Relaxed structures from a DFT study of these cases:
- B in place of one Si atom in the top plane of the Co/Si-terminated CoSi(100) surface
- B in place of one Si atom 0.6 Å below the Co/Si-terminated CoSi(100) surface
- B in place of one Si atom 3.0 Å below the Co/Si-terminated CoSi(100) surface
- B in place of one Si atom 4.4 Å below the Co/Si-terminated CoSi(100) surface

They can include metastable forms, forms that only their symmetry keeps from distorting, and reference structures, such as a clean host or a free molecule. Many lattices were held, and may come from another functional. Learned potentials proposed many of the starting structures, and made any amorphous part.

A slab (1 B, 40 Co and 39 Si atoms), relaxed in rev-vdW-DF2 with the first 24 atoms held:
80
Lattice="8.833 0 0 0 8.833 0 0 0 23.3" pbc="T T F"
Co 3.776 1.568 5.5
Co 8.193 1.568 5.5
Co 3.776 5.985 5.5
Co 8.193 5.985 5.5
Si 2.903 3.722 5.555
Si 7.319 3.722 5.555
Si 2.903 8.139 5.555
Si 7.319 8.139 5.555
Si 1.514 1.514 6.374
Si 5.93 1.514 6.374
Co 0.64 3.776 6.428
Co 5.056 3.776 6.428
Si 1.514 5.93 6.374
Si 5.93 5.93 6.374
Co 0.64 8.193 6.428
Co 5.056 8.193 6.428
Co 2.848 2.848 7.708
Co 7.265 2.848 7.708
Co 2.848 7.265 7.708
Co 7.265 7.265 7.708
Si 3.722 0.695 7.763
Si 8.139 0.695 7.763
Si 3.722 5.111 7.763
Si 8.139 5.111 7.763
Co 1.576 0.63 8.631
Co 5.993 0.63 8.633
Si 0.687 2.893 8.564
Si 5.105 2.892 8.565
Co 5.992 5.049 8.633
Co 1.576 5.051 8.632
Si 0.687 7.309 8.566
Si 5.104 7.309 8.567
Co 3.781 1.552 9.917
Co 8.191 1.554 9.92
Co 3.78 5.97 9.924
Co 8.193 5.972 9.923
Si 2.907 3.711 9.966
Si 7.317 3.71 9.974
Si 2.904 8.124 9.976
Si 7.319 8.123 9.977
Si 1.515 1.505 10.777
Si 5.929 1.503 10.788
Co 0.64 3.767 10.819
Co 5.06 3.758 10.834
Si 1.514 5.923 10.789
Si 5.932 5.918 10.793
Co 0.644 8.178 10.836
Co 5.06 8.173 10.837
Co 2.847 2.84 12.107
Co 7.249 2.843 12.129
Co 2.843 7.252 12.13
Co 7.262 7.253 12.136
Si 3.73 0.676 12.192
Si 8.132 0.672 12.181
Si 3.728 5.087 12.197
Si 8.143 5.095 12.199
Co 5.994 0.647 13.016
Co 1.583 0.694 13.02
Si 0.688 2.902 12.961
Si 5.094 2.881 13.01
Co 1.575 5.061 13.023
Co 5.991 5.057 13.025
Si 0.697 7.332 13.011
Si 5.114 7.309 13.01
Co 3.668 1.557 14.318
Co 8.162 1.563 14.296
Co 3.731 5.968 14.32
Co 8.162 5.979 14.328
Si 2.883 3.706 14.532
Si 7.312 3.727 14.55
Si 2.917 8.136 14.507
Si 7.332 8.164 14.557
B 1.318 1.707 14.747
Co 0.698 3.681 15.074
Co 5.086 3.773 15.115
Co 5.107 8.196 15.125
Co 0.723 8.347 15.053
Si 5.872 1.581 15.159
Si 1.481 6.02 15.155
Si 5.899 5.997 15.173

A slab (1 B, 40 Co and 39 Si atoms), relaxed in rev-vdW-DF2 with the first 24 atoms held:
80
Lattice="8.833 0 0 0 8.833 0 0 0 23.3" pbc="T T F"
Co 3.776 1.568 5.5
Co 8.193 1.568 5.5
Co 3.776 5.985 5.5
Co 8.193 5.985 5.5
Si 2.903 3.722 5.555
Si 7.319 3.722 5.555
Si 2.903 8.139 5.555
Si 7.319 8.139 5.555
Si 1.514 1.514 6.374
Si 5.93 1.514 6.374
Co 0.64 3.776 6.428
Co 5.056 3.776 6.428
Si 1.514 5.93 6.374
Si 5.93 5.93 6.374
Co 0.64 8.193 6.428
Co 5.056 8.193 6.428
Co 2.848 2.848 7.708
Co 7.265 2.848 7.708
Co 2.848 7.265 7.708
Co 7.265 7.265 7.708
Si 3.722 0.695 7.763
Si 8.139 0.695 7.763
Si 3.722 5.111 7.763
Si 8.139 5.111 7.763
Co 1.575 0.63 8.632
Co 5.992 0.629 8.631
Si 0.686 2.892 8.565
Si 5.105 2.892 8.563
Co 1.575 5.047 8.633
Co 5.996 5.05 8.63
Si 0.688 7.308 8.567
Si 5.104 7.311 8.566
Co 3.775 1.553 9.92
Co 8.194 1.552 9.921
Co 3.78 5.974 9.917
Co 8.198 5.971 9.925
Si 2.905 3.709 9.967
Si 7.325 3.709 9.974
Si 2.9 8.126 9.976
Si 7.318 8.125 9.977
Si 1.512 1.503 10.785
Si 5.931 1.506 10.781
Co 0.643 3.756 10.835
Co 5.068 3.766 10.814
Si 1.514 5.908 10.796
Si 5.936 5.924 10.783
Co 0.637 8.172 10.838
Co 5.054 8.18 10.841
Co 7.26 2.836 12.127
Co 2.856 2.86 12.122
Co 2.832 7.248 12.123
Co 7.252 7.25 12.129
Si 3.718 0.682 12.203
Si 8.133 0.671 12.199
Si 3.741 5.095 12.172
Si 8.153 5.08 12.205
Co 1.564 0.641 12.994
Co 5.977 0.661 13.012
Si 0.717 2.88 13.011
Si 5.104 2.9 12.967
Co 1.619 5.02 13.042
Co 6.003 5.069 13.012
Si 0.686 7.294 13
Si 5.095 7.307 13.008
B 3.114 3.798 14.114
Co 8.114 1.572 14.319
Co 3.635 1.664 14.303
Co 3.697 5.937 14.295
Co 8.125 5.977 14.322
Si 2.867 8.159 14.521
Si 7.284 8.154 14.541
Si 7.308 3.74 14.576
Co 4.967 3.801 15.024
Co 0.727 3.765 15.082
Si 1.475 6.008 15.146
Co 0.654 8.194 15.097
Co 5.053 8.22 15.1
Si 1.449 1.566 15.156
Si 5.814 1.624 15.15
Si 5.856 5.999 15.167

A slab (1 B, 40 Co and 39 Si atoms), relaxed in rev-vdW-DF2 with the first 24 atoms held:
80
Lattice="8.833 0 0 0 8.833 0 0 0 23.3" pbc="T T F"
Co 3.776 1.568 5.5
Co 8.193 1.568 5.5
Co 3.776 5.985 5.5
Co 8.193 5.985 5.5
Si 2.903 3.722 5.555
Si 7.319 3.722 5.555
Si 2.903 8.139 5.555
Si 7.319 8.139 5.555
Si 1.514 1.514 6.374
Si 5.93 1.514 6.374
Co 0.64 3.776 6.428
Co 5.056 3.776 6.428
Si 1.514 5.93 6.374
Si 5.93 5.93 6.374
Co 0.64 8.193 6.428
Co 5.056 8.193 6.428
Co 2.848 2.848 7.708
Co 7.265 2.848 7.708
Co 2.848 7.265 7.708
Co 7.265 7.265 7.708
Si 3.722 0.695 7.763
Si 8.139 0.695 7.763
Si 3.722 5.111 7.763
Si 8.139 5.111 7.763
Co 1.577 0.624 8.62
Co 5.991 0.626 8.64
Si 0.69 2.889 8.561
Si 5.105 2.889 8.565
Co 1.58 5.045 8.631
Co 5.993 5.052 8.635
Si 0.69 7.305 8.563
Si 5.1 7.321 8.574
Co 3.79 1.545 9.925
Co 8.204 1.551 9.917
Co 3.787 5.983 9.919
Co 8.193 5.974 9.92
Si 2.914 3.699 9.967
Si 7.327 3.706 9.966
Si 7.309 8.129 9.98
Si 2.908 8.15 9.994
Si 1.544 1.481 10.763
Si 5.914 1.498 10.802
Co 0.661 3.749 10.821
Co 5.065 3.756 10.815
Si 1.524 5.916 10.776
Si 5.924 5.931 10.787
Co 0.647 8.166 10.822
Co 4.996 8.239 10.895
Co 2.887 2.762 12.097
Co 7.283 2.83 12.105
Co 2.857 7.248 12.105
Co 7.254 7.251 12.115
B 3.674 0.72 12.168
Si 8.161 0.664 12.174
Si 3.742 5.077 12.174
Si 8.154 5.081 12.177
Co 1.683 0.624 12.938
Co 6.008 0.623 12.995
Si 0.729 2.868 12.965
Si 5.132 2.858 12.953
Co 1.6 5.045 12.989
Co 6.002 5.048 12.999
Si 0.714 7.301 12.974
Si 5.088 7.33 12.986
Co 3.755 1.492 14.156
Co 8.177 1.547 14.278
Co 3.749 5.948 14.295
Co 8.166 5.966 14.293
Si 2.927 3.679 14.468
Si 7.338 3.713 14.503
Si 2.928 8.121 14.46
Si 7.333 8.141 14.512
Si 1.518 1.559 15.101
Si 5.895 1.564 15.124
Co 5.113 3.749 15.075
Co 0.717 3.761 15.074
Si 1.497 5.989 15.139
Si 5.909 5.984 15.141
Co 0.712 8.194 15.065
Co 5.113 8.188 15.099

A slab (1 B, 40 Co and 39 Si atoms), relaxed in rev-vdW-DF2 with the first 24 atoms held:
80
Lattice="8.833 0 0 0 8.833 0 0 0 23.3" pbc="T T F"
Co 3.776 1.568 5.5
Co 8.193 1.568 5.5
Co 3.776 5.985 5.5
Co 8.193 5.985 5.5
Si 2.903 3.722 5.555
Si 7.319 3.722 5.555
Si 2.903 8.139 5.555
Si 7.319 8.139 5.555
Si 1.514 1.514 6.374
Si 5.93 1.514 6.374
Co 0.64 3.776 6.428
Co 5.056 3.776 6.428
Si 1.514 5.93 6.374
Si 5.93 5.93 6.374
Co 0.64 8.193 6.428
Co 5.056 8.193 6.428
Co 2.848 2.848 7.708
Co 7.265 2.848 7.708
Co 2.848 7.265 7.708
Co 7.265 7.265 7.708
Si 3.722 0.695 7.763
Si 8.139 0.695 7.763
Si 3.722 5.111 7.763
Si 8.139 5.111 7.763
Co 1.586 0.631 8.629
Si 0.684 2.886 8.561
Si 5.119 2.889 8.581
Co 1.577 5.04 8.627
Co 5.99 5.054 8.618
Si 0.688 7.307 8.562
Si 5.109 7.329 8.568
Co 5.989 0.668 8.693
Co 3.852 1.548 9.943
Co 8.187 1.549 9.905
Co 3.781 5.975 9.91
Co 8.183 5.971 9.906
Si 2.908 3.692 9.958
Si 7.281 3.671 9.952
Si 2.92 8.133 9.964
Si 7.315 8.149 9.975
B 5.867 1.428 10.741
Si 1.51 1.494 10.765
Co 0.619 3.746 10.81
Co 5.05 3.747 10.817
Si 1.506 5.91 10.767
Si 5.923 5.915 10.763
Co 0.647 8.164 10.812
Co 5.088 8.239 10.811
Co 7.168 2.748 12.015
Si 8.11 0.661 12.129
Co 2.823 2.828 12.098
Co 7.24 7.242 12.1
Co 2.836 7.251 12.099
Si 3.733 0.682 12.165
Si 3.712 5.076 12.163
Si 8.113 5.06 12.152
Si 5.09 2.855 12.941
Co 1.565 0.631 12.981
Co 5.979 0.642 12.951
Si 0.659 2.873 12.957
Co 1.555 5.045 12.982
Co 5.978 5.037 12.975
Si 0.68 7.297 12.969
Si 5.095 7.307 12.96
Co 3.702 1.555 14.287
Co 8.118 1.55 14.251
Co 3.711 5.971 14.275
Co 8.123 5.961 14.266
Si 2.871 3.724 14.503
Si 7.284 3.712 14.484
Si 2.877 8.14 14.499
Si 7.291 8.139 14.474
Si 1.444 1.575 15.13
Si 5.872 1.574 15.113
Co 0.648 3.77 15.069
Co 5.073 3.77 15.062
Si 1.45 5.985 15.135
Si 5.871 5.989 15.126
Co 0.655 8.189 15.078
Co 5.081 8.194 15.066
